Relaxed structures: R-3m RbPrSe2(0001) on R-3m Sb2Te3(0001)

2 cells of RbPrSe2(0001) on 2 of Sb2Te3(0001), with [11-20] along [1-210]; the film is strained by −2.2% and −2.2% in the plane and +2.0% along its normal. The learned potential PET-MAD placed the film on the substrate, for up to three pairs of terminations. DFT then relaxed up to 6 Å on each side of the interface, with the rest of the substrate held and the rest of the film rigid, and the same atoms of each slab alone.

The interface (6 Pr, 6 Rb, 12 Sb, 12 Se and 18 Te atoms), relaxed in r2SCAN+rVV10:
54
Lattice="4.2821 0 0 0 7.4168 0 0 0 69.12" pbc="T T F"
Te 0.005 0 7.221
Te 2.146 3.709 7.221
Sb 2.145 1.239 8.913
Sb 0.004 4.948 8.913
Te 0.002 2.474 10.885
Te 2.143 6.183 10.885
Sb 0 0 12.852
Sb 2.141 3.708 12.852
Te 2.141 1.236 14.554
Te 0 4.944 14.554
Te 0 2.472 17.582
Te 2.141 6.181 17.582
Sb 0 0 19.284
Sb 2.141 3.708 19.284
Te 2.141 1.236 21.257
Te 0 4.944 21.257
Sb 0 2.472 23.231
Sb 2.141 6.181 23.231
Te 0 0 24.932
Te 2.141 3.708 24.932
Te 2.141 1.236 27.961
Te 0 4.944 27.961
Sb 0 2.472 29.662
Sb 2.141 6.181 29.662
Te 2.142 3.704 31.667
Te 0 7.414 31.662
Sb 2.141 1.234 33.607
Sb 0.001 4.899 33.621
Te 0 2.452 35.333
Te 2.144 6.183 35.307
Rb 0.018 4.985 38.261
Se 0.022 2.514 40.395
Se 2.162 6.221 40.389
Pr 0.021 0.057 42.019
Pr 2.163 3.732 42.045
Se 2.163 1.263 43.717
Se 0.022 4.996 43.718
Rb 0.022 2.51 46.065
Rb 2.163 6.218 46.065
Se 0.02 0.038 48.435
Se 2.161 3.747 48.435
Pr 2.163 1.274 50.104
Pr 0.022 4.982 50.104
Se 0.024 2.509 51.775
Se 2.164 6.217 51.775
Rb 0.022 0.037 54.143
Rb 2.163 3.746 54.143
Se 2.161 1.274 56.513
Se 0.02 4.983 56.513
Pr 0.02 2.492 58.207
Pr 2.162 6.236 58.19
Se 0.024 0.044 59.865
Se 2.163 3.74 59.889
Rb 0.024 5.004 61.945

The strained slab of R-3m RbPrSe2(0001) alone (6 Pr, 6 Rb and 12 Se atoms), relaxed in r2SCAN+rVV10:
24
Lattice="4.2821 0 0 0 7.4168 0 0 0 38.4" pbc="T T F"
Rb 0.027 4.954 7.432
Se 2.168 6.218 9.442
Se 0.027 2.5 9.465
Pr 0.027 0.055 11.107
Pr 2.168 3.723 11.134
Se 2.168 1.254 12.783
Se 0.027 4.993 12.783
Rb 0.028 2.504 15.145
Rb 2.169 6.212 15.145
Se 0.026 0.033 17.515
Se 2.167 3.741 17.515
Pr 2.168 1.268 19.185
Pr 0.027 4.976 19.185
Se 0.029 2.503 20.856
Se 2.17 6.212 20.856
Rb 0.028 0.032 23.224
Rb 2.169 3.74 23.224
Se 2.167 1.269 25.594
Se 0.026 4.977 25.594
Pr 0.025 2.487 27.288
Pr 2.167 6.23 27.271
Se 0.03 0.038 28.945
Se 2.169 3.734 28.97
Rb 0.03 4.999 31.026
